Relaxed crystal structures

SrAlTaO5 (C2/c), relaxed in HSE06:
{"group": "C2/c", "cell": {"a": 6.904, "b": 9.11, "c": 7.453, "beta": 114.76}, "sites": [["Sr", "4e", 0, 0.3307, 0.25], ["Al", "4e", 0, 0.6858, 0.25], ["Ta", "4a", 0, 0, 0], ["O", "4e", 0, 0.0634, 0.25], ["O", "8f", 0.0918, 0.2029, 0.606], ["O", "8f", 0.1987, 0.4367, 0.9032]]}
